Relaxed structures: P-3m1 CaMg2Sb2(0001) on P3221 SiO2(10-11)

5 cells of CaMg2Sb2(0001) on 3 of SiO2(10-11), with [11-20] along [1-210]; the film is strained by +4.8% and +1.9% in the plane and −1.9% along its normal. The learned potential PET-MAD placed the film on the substrate, for up to three pairs of terminations. DFT then relaxed up to 6 Å on each side of the interface, with the rest of the substrate held and the rest of the film rigid, and the same atoms of each slab alone.

The interface (15 Ca, 30 Mg, 108 O, 30 Sb and 54 Si atoms), relaxed in r2SCAN+rVV10:
237
Lattice="4.874 0 0 -2.437 20.5212 0 0 0 53.76" pbc="T T F"
O 3.217 0.142 6.933
O 0.78 6.982 6.933
O 3.217 13.823 6.933
O 3.18 5.485 7.08
O 0.743 12.325 7.08
O -1.694 19.166 7.08
Si 2.142 6.693 7.543
Si -0.295 13.533 7.543
Si 2.142 20.373 7.543
O 1.702 3.316 7.665
O -0.735 10.157 7.665
O 1.702 16.997 7.665
Si 2.88 4.304 8.123
Si 0.443 11.144 8.123
Si -1.994 17.985 8.123
O 0.51 1.047 8.277
O 2.947 7.887 8.277
O 0.51 14.728 8.277
Si 0.67 2.579 8.671
O 4.133 3.442 8.687
Si 3.107 9.419 8.671
O 1.696 10.282 8.687
Si 0.67 16.259 8.671
O -0.741 17.123 8.687
O 1.983 5.482 9.122
O -0.454 12.323 9.122
O 1.983 19.163 9.122
O 1.455 2.608 10.12
O -0.982 9.449 10.12
O 1.455 16.289 10.12
O 3.413 0.697 10.491
Si 1.172 5.924 10.512
O 0.976 7.538 10.491
Si -1.265 12.764 10.512
O -1.461 14.378 10.491
Si 1.172 19.605 10.512
O -0.284 5.261 10.713
O 2.153 12.101 10.713
O -0.284 18.941 10.713
Si 2.519 1.904 11.13
Si 0.082 8.745 11.13
Si 2.519 15.585 11.13
O 3.544 3.045 11.709
O 2.13 5.372 11.688
O 1.107 9.886 11.709
O -0.307 12.213 11.688
O -1.33 16.726 11.709
O 2.13 19.053 11.688
Si 3.569 4.657 11.835
Si 1.132 11.497 11.835
Si -1.305 18.338 11.835
O 1.675 1.264 12.345
O -0.762 8.105 12.345
O 1.675 14.945 12.345
O 4.112 5.041 13.304
O 1.675 11.881 13.304
O -0.762 18.721 13.304
Si 1.132 1.648 13.814
Si 3.569 8.488 13.814
Si 1.132 15.329 13.814
O 1.107 3.26 13.94
O 3.544 10.1 13.94
O 1.107 16.941 13.94
O 4.529 1.033 14.009
O 2.092 7.874 14.009
O -0.345 14.714 14.009
Si 0.173 4.455 14.485
Si 2.61 11.295 14.485
Si 0.173 18.136 14.485
O 2.092 1.036 14.962
O 1.107 5.65 15.03
O -0.345 7.877 14.962
O -1.33 12.49 15.03
O 2.092 14.717 14.962
O 1.107 19.331 15.03
Si 3.569 0.421 15.157
Si 1.132 7.262 15.157
Si -1.305 14.102 15.157
O 4.112 3.869 15.667
O 1.675 10.709 15.667
O -0.762 17.55 15.667
O 4.112 0.805 16.625
O 1.675 7.645 16.625
O -0.762 14.486 16.625
Si 3.569 4.253 17.135
Si 1.132 11.093 17.135
Si -1.305 17.933 17.135
O 2.092 3.638 17.33
O 3.544 5.864 17.262
O -0.345 10.478 17.33
O 1.107 12.705 17.262
O 2.092 17.319 17.33
O -1.33 19.545 17.262
Si 0.173 0.219 17.807
Si 2.61 7.06 17.807
Si 0.173 13.9 17.807
O -0.345 3.641 18.284
O 2.092 10.481 18.284
O -0.345 17.322 18.284
O 1.107 1.414 18.352
O 3.544 8.255 18.352
O 1.107 15.095 18.352
Si 1.132 3.026 18.479
Si 3.569 9.866 18.479
Si 1.132 16.707 18.479
O 1.675 6.474 18.989
O -0.762 13.314 18.989
O 1.675 20.154 18.989
O 1.675 3.41 19.947
O -0.762 10.25 19.947
O 1.675 17.091 19.947
O -0.531 6.087 20.377
Si 0.947 6.752 20.399
Si -1.328 13.671 20.446
O 2.061 13.046 20.536
O -0.336 19.855 20.547
Si 1.134 20.504 20.463
O -1.355 15.281 20.608
O 3.435 1.565 20.714
O 0.859 8.34 20.722
Si 2.644 16.531 21.127
Si 2.477 2.775 21.19
Si 0.068 9.652 21.221
O 1.901 6.063 21.498
Si 3.423 5.551 21.616
O -0.363 13.022 21.576
O 2.127 19.887 21.596
O 3.458 3.936 21.703
O 1.115 10.814 21.651
Si 1.138 12.431 21.711
O -1.246 17.698 21.651
Si -1.245 19.308 21.754
O 1.383 2.274 22.284
O 1.786 16.065 22.406
O -0.81 9.296 22.556
O 4.084 6.112 22.936
O 1.803 12.889 23.097
O -0.582 19.778 23.152
Si 0.774 2.724 23.72
O 0.997 4.298 23.899
Si 1.479 16.463 23.937
O 4.076 2.395 23.983
Si -1.05 9.577 24.14
O 1.243 18.07 24.064
Si 0.01 5.582 24.241
O 3.4 11.133 24.304
O 0.186 15.564 24.265
O 1.014 6.844 24.425
Si 0.318 19.342 24.428
Si 2.431 12.425 24.5
O 1.588 1.747 24.811
O 3.708 0.107 24.932
O 2.771 8.604 24.852
O 2.664 16.131 24.982
O 0.336 9.4 25.054
O -1.499 13.633 25.1
Si 3.208 1.741 25.207
Si -0.945 15.163 25.346
O 3.881 5.247 25.386
Si 1.342 8.045 25.418
O 1.303 12.3 25.621
O -0.642 19.069 25.672
Mg -1.942 20.487 26.191
Mg 0.454 10.834 26.593
Mg 3.315 5.443 27.123
Mg 2.236 13.421 27.092
Mg -0.089 18.086 27.334
Sb 3.383 2.454 27.637
Sb -0.113 15.178 27.731
Sb 0.97 7.101 27.804
Sb 2.92 10.955 28.189
Sb 2.398 19.074 28.446
Ca 0.773 3.892 29.461
Ca 2.596 0.048 29.846
Ca 3.079 8.303 29.769
Ca 0.346 12.208 29.905
Ca 2.688 16.416 29.896
Sb 2.867 5.453 31.459
Sb 0.343 1.42 31.604
Sb 2.788 13.691 31.591
Sb 0.314 17.762 31.638
Sb 0.43 9.566 31.658
Mg 2.808 2.719 32.476
Mg 0.371 6.823 32.476
Mg 2.808 10.928 32.476
Mg 0.371 15.032 32.476
Mg -2.066 19.136 32.476
Mg 0.374 1.37 34.488
Mg 2.811 5.475 34.488
Mg 0.374 9.579 34.488
Mg 2.811 13.683 34.488
Mg 0.374 17.787 34.488
Sb 2.808 2.722 35.363
Sb 0.371 6.826 35.363
Sb 2.808 10.931 35.363
Sb 0.371 15.035 35.363
Sb -2.066 19.139 35.363
Ca 0.371 4.096 37.179
Ca 2.808 8.2 37.179
Ca 0.371 12.305 37.179
Ca 2.808 16.409 37.179
Ca 0.371 20.513 37.179
Sb 0.37 1.369 38.993
Sb 2.808 5.474 38.993
Sb 0.371 9.578 38.993
Sb 2.808 13.682 38.993
Sb 0.371 17.786 38.993
Mg 2.808 2.719 39.869
Mg 0.371 6.823 39.869
Mg 2.808 10.928 39.869
Mg 0.371 15.032 39.869
Mg -2.066 19.136 39.869
Mg 0.374 1.37 41.881
Mg 2.811 5.475 41.881
Mg 0.374 9.579 41.881
Mg 2.811 13.683 41.881
Mg 0.374 17.787 41.881
Sb 2.808 2.722 42.757
Sb 0.371 6.826 42.757
Sb 2.808 10.931 42.757
Sb 0.371 15.035 42.757
Sb -2.066 19.139 42.757
Ca 0.374 4.092 44.511
Ca 2.811 8.196 44.511
Ca 0.374 12.3 44.511
Ca 2.811 16.405 44.511
Ca 0.374 20.509 44.511
Sb 0.366 1.379 46.418
Sb 2.803 5.483 46.418
Sb 0.366 9.587 46.418
Sb 2.803 13.692 46.418
Sb 0.366 17.796 46.418
Mg 2.801 2.729 46.915
Mg 0.364 6.833 46.915
Mg 2.801 10.937 46.915
Mg 0.364 15.041 46.915
Mg -2.073 19.146 46.915

The strained slab of P-3m1 CaMg2Sb2(0001) alone (15 Ca, 30 Mg and 30 Sb atoms), relaxed in r2SCAN+rVV10:
75
Lattice="4.874 0 0 -2.437 20.5212 0 0 0 33.6" pbc="T T F"
Mg 0.345 1.388 7.07
Mg 2.784 5.495 7.071
Mg 0.345 9.598 7.07
Mg 2.785 13.704 7.071
Mg 0.346 17.807 7.071
Sb 2.784 2.737 7.556
Sb 0.347 6.844 7.558
Sb 2.781 10.946 7.556
Sb 0.347 15.051 7.558
Sb -2.09 19.154 7.557
Ca 2.784 0.024 9.459
Ca 0.348 4.129 9.46
Ca 2.782 8.233 9.46
Ca 0.353 12.337 9.46
Ca 2.785 16.442 9.461
Sb 0.345 1.394 11.216
Sb 2.782 5.498 11.216
Sb 0.346 9.603 11.216
Sb 2.783 13.706 11.216
Sb 0.346 17.811 11.216
Mg 2.782 2.743 12.091
Mg 0.345 6.848 12.091
Mg 2.782 10.952 12.091
Mg 0.345 15.056 12.091
Mg -2.092 19.16 12.091
Mg 0.348 1.395 14.103
Mg 2.785 5.499 14.103
Mg 0.349 9.603 14.103
Mg 2.785 13.707 14.103
Mg 0.349 17.812 14.103
Sb 2.782 2.747 14.979
Sb 0.345 6.851 14.979
Sb 2.782 10.955 14.979
Sb 0.345 15.059 14.979
Sb -2.092 19.163 14.979
Ca 2.783 0.016 16.794
Ca 0.346 4.12 16.794
Ca 2.783 8.225 16.794
Ca 0.346 12.329 16.794
Ca 2.783 16.433 16.794
Sb 0.345 1.393 18.609
Sb 2.782 5.498 18.609
Sb 0.345 9.602 18.609
Sb 2.782 13.706 18.609
Sb 0.345 17.811 18.609
Mg 2.782 2.743 19.485
Mg 0.345 6.848 19.485
Mg 2.782 10.952 19.485
Mg 0.345 15.056 19.485
Mg -2.092 19.16 19.485
Mg 0.348 1.395 21.497
Mg 2.785 5.499 21.497
Mg 0.349 9.603 21.497
Mg 2.785 13.707 21.497
Mg 0.349 17.812 21.497
Sb 2.782 2.747 22.372
Sb 0.345 6.851 22.372
Sb 2.782 10.955 22.372
Sb 0.345 15.059 22.372
Sb -2.092 19.163 22.372
Ca 2.786 0.012 24.126
Ca 0.349 4.116 24.126
Ca 2.786 8.221 24.126
Ca 0.349 12.325 24.126
Ca 2.786 16.429 24.126
Sb 0.341 1.403 26.034
Sb 2.778 5.507 26.034
Sb 0.341 9.612 26.034
Sb 2.778 13.716 26.034
Sb 0.341 17.82 26.034
Mg 2.776 2.753 26.53
Mg 0.339 6.857 26.53
Mg 2.776 10.962 26.53
Mg 0.339 15.066 26.53
Mg -2.098 19.17 26.53

The interface (15 Ca, 30 Mg, 108 O, 30 Sb and 54 Si atoms), relaxed in r2SCAN+rVV10:
237
Lattice="4.874 0 0 -2.437 20.5212 0 0 0 56" pbc="T T F"
O 4.256 2.595 7.169
O 1.819 9.436 7.169
O -0.618 16.276 7.169
Si 3.633 3.105 8.462
Si 1.196 9.945 8.462
Si -1.241 16.786 8.462
O 3.651 4.836 8.661
O 1.214 11.677 8.661
O -1.223 18.517 8.661
O 2.072 2.795 8.849
O -0.365 9.635 8.849
O 2.072 16.476 8.849
Si 3.029 5.871 9.624
Si 0.592 12.712 9.624
Si -1.845 19.552 9.624
O 1.151 0.482 9.72
O 3.588 7.322 9.72
O 1.151 14.162 9.72
Si 1.095 2.146 9.911
O 4.458 2.668 9.857
Si 3.532 8.986 9.911
O 2.021 9.509 9.857
Si 1.095 15.826 9.911
O -0.416 16.349 9.857
O 1.733 5.514 10.466
O -0.704 12.354 10.466
O 1.733 19.195 10.466
O 1.631 2.411 11.418
O -0.806 9.251 11.418
O 1.631 16.092 11.418
Si 1.123 5.906 11.94
Si -1.314 12.747 11.94
Si 1.123 19.587 11.94
O 3.544 0.659 12.044
O -0.387 5.304 12.035
O 1.107 7.499 12.044
O 2.05 12.145 12.035
O -1.33 14.34 12.044
O -0.387 18.985 12.035
Si 2.595 1.862 12.57
Si 0.158 8.702 12.57
Si 2.595 15.543 12.57
O 3.544 3.045 13.115
O 2.075 5.252 13.056
O 1.107 9.886 13.115
O -0.362 12.092 13.056
O -1.33 16.726 13.115
O 2.075 18.933 13.056
Si 3.569 4.657 13.242
Si 1.132 11.497 13.242
Si -1.305 18.338 13.242
O 1.675 1.264 13.752
O -0.762 8.105 13.752
O 1.675 14.945 13.752
O 4.112 5.041 14.71
O 1.675 11.881 14.71
O -0.762 18.721 14.71
Si 1.132 1.648 15.22
Si 3.569 8.488 15.22
Si 1.132 15.329 15.22
O 1.107 3.26 15.346
O 3.544 10.1 15.346
O 1.107 16.941 15.346
O 4.529 1.033 15.415
O 2.092 7.874 15.415
O -0.345 14.714 15.415
Si 0.173 4.455 15.891
Si 2.61 11.295 15.891
Si 0.173 18.136 15.891
O 2.092 1.036 16.368
O 1.107 5.65 16.436
O -0.345 7.877 16.368
O -1.33 12.49 16.436
O 2.092 14.717 16.368
O 1.107 19.331 16.436
Si 3.569 0.421 16.563
Si 1.132 7.262 16.563
Si -1.305 14.102 16.563
O 4.112 3.869 17.073
O 1.675 10.709 17.073
O -0.762 17.55 17.073
O 4.112 0.805 18.031
O 1.675 7.645 18.031
O -0.762 14.486 18.031
Si 3.569 4.253 18.541
Si 1.132 11.093 18.541
Si -1.305 17.933 18.541
O 2.092 3.638 18.736
O 3.544 5.864 18.668
O -0.345 10.478 18.736
O 1.107 12.705 18.668
O 2.092 17.319 18.736
O -1.33 19.545 18.668
Si 0.173 0.219 19.213
Si 2.61 7.06 19.213
Si 0.173 13.9 19.213
O -0.345 3.641 19.69
O 2.092 10.481 19.69
O -0.345 17.322 19.69
O 1.107 1.414 19.758
O 3.544 8.255 19.758
O 1.107 15.095 19.758
Si 1.132 3.026 19.885
Si 3.569 9.866 19.885
Si 1.132 16.707 19.885
O 1.675 6.474 20.395
O -0.762 13.314 20.395
O 1.675 20.154 20.395
O 1.675 3.41 21.353
O -0.762 10.25 21.353
O 1.675 17.091 21.353
Si -1.443 13.804 21.754
Si 3.675 0.066 21.907
Si 1.251 6.861 21.91
O 1.21 8.5 21.945
O 1.916 13.234 21.876
O -1.256 15.366 21.886
O 3.598 1.686 21.96
O -0.2 6.28 22.235
O -0.213 19.983 22.194
Si 2.649 2.853 22.54
Si 0.217 9.63 22.47
Si 2.704 16.602 22.483
O 1.089 10.94 22.901
O 3.593 4.059 23.034
O 2.261 6.351 23.04
O -1.218 17.77 22.951
O 2.254 20.045 23.019
Si 1.069 12.512 23.055
O -0.57 13.083 23.13
Si 3.676 5.634 23.343
Si -1.192 19.362 23.329
O -0.734 9.077 23.637
O 1.836 15.89 23.628
O 1.783 2.295 23.797
O 1.837 12.922 24.408
Si -1.48 12.747 24.787
O -0.751 19.552 24.842
O 4.113 5.893 24.87
Si 3.585 9.649 25.043
O -0.992 11.265 24.985
Si 1.296 16.512 25.038
O 1.412 18.106 25.049
O -0.253 16.049 25.12
Si 1.22 2.782 25.235
O 2.009 9.441 25.222
O 1.333 4.404 25.277
O 4.57 2.309 25.457
O 1.363 7.017 25.804
Si 0.475 5.639 25.936
O -0.993 13.745 25.87
Si 0.36 19.061 26.02
O -0.413 8.996 26.205
O 2.194 15.76 26.158
O 1.178 20.493 26.179
Si 1.154 8.541 26.313
Si -1.118 15.355 26.3
O 2.117 2.191 26.504
Si 3.68 1.509 26.599
O -0.532 15.586 27.735
O 1.665 8.8 27.786
O 4.234 1.791 28.051
Mg 0.107 17.484 28.333
Mg 1.044 2.604 28.424
Sb 0.147 5.437 28.443
Mg 2.586 7.235 28.674
Mg 1.229 10.201 29.243
Mg -1.402 14.691 29.313
Sb 1.096 13.088 29.843
Sb 2.65 17.468 29.901
Sb 3.636 9.094 30.448
Sb 2.275 1.825 30.966
Ca -0.475 4.038 31.341
Ca -2.324 20.043 31.474
Ca -1.367 11.942 31.729
Ca 0.931 15.879 31.843
Ca 1.145 7.993 32.054
Sb 0.995 2.279 33.549
Sb 3.492 6.296 33.581
Sb 1.042 10.522 33.74
Sb -1.43 14.585 33.66
Sb 0.94 18.689 33.713
Mg 3.466 0.922 34.517
Mg 1.029 5.026 34.517
Mg 3.466 9.131 34.517
Mg 1.029 13.235 34.517
Mg -1.408 17.339 34.517
Mg 1.032 2.271 36.529
Mg 3.469 6.375 36.529
Mg 1.032 10.479 36.529
Mg -1.405 14.584 36.529
Mg 1.032 18.688 36.529
Sb 3.466 0.919 37.405
Sb 1.029 5.023 37.405
Sb 3.466 9.128 37.405
Sb 1.029 13.232 37.405
Sb -1.408 17.336 37.405
Ca 3.466 3.649 39.22
Ca 1.029 7.753 39.22
Ca -1.408 11.858 39.22
Ca 1.029 15.962 39.22
Ca -1.408 20.066 39.22
Sb 1.028 2.272 41.035
Sb 3.466 6.376 41.035
Sb 1.029 10.481 41.035
Sb -1.408 14.585 41.035
Sb 1.028 18.689 41.035
Mg 3.466 0.922 41.911
Mg 1.029 5.026 41.911
Mg 3.466 9.131 41.911
Mg 1.029 13.235 41.911
Mg -1.408 17.339 41.911
Mg 1.032 2.271 43.923
Mg 3.469 6.375 43.923
Mg 1.032 10.479 43.923
Mg -1.405 14.584 43.923
Mg 1.032 18.688 43.923
Sb 3.466 0.919 44.798
Sb 1.029 5.023 44.798
Sb 3.466 9.128 44.798
Sb 1.029 13.232 44.798
Sb -1.408 17.336 44.798
Ca 3.469 3.654 46.552
Ca 1.032 7.758 46.552
Ca -1.405 11.862 46.552
Ca 1.032 15.966 46.552
Ca -1.405 20.07 46.552
Sb 1.024 2.262 48.459
Sb 3.461 6.367 48.459
Sb 1.024 10.471 48.459
Sb -1.413 14.575 48.459
Sb 1.024 18.679 48.459
Mg 3.459 0.912 48.956
Mg 1.022 5.017 48.956
Mg 3.459 9.121 48.956
Mg 1.022 13.225 48.956
Mg -1.415 17.329 48.956
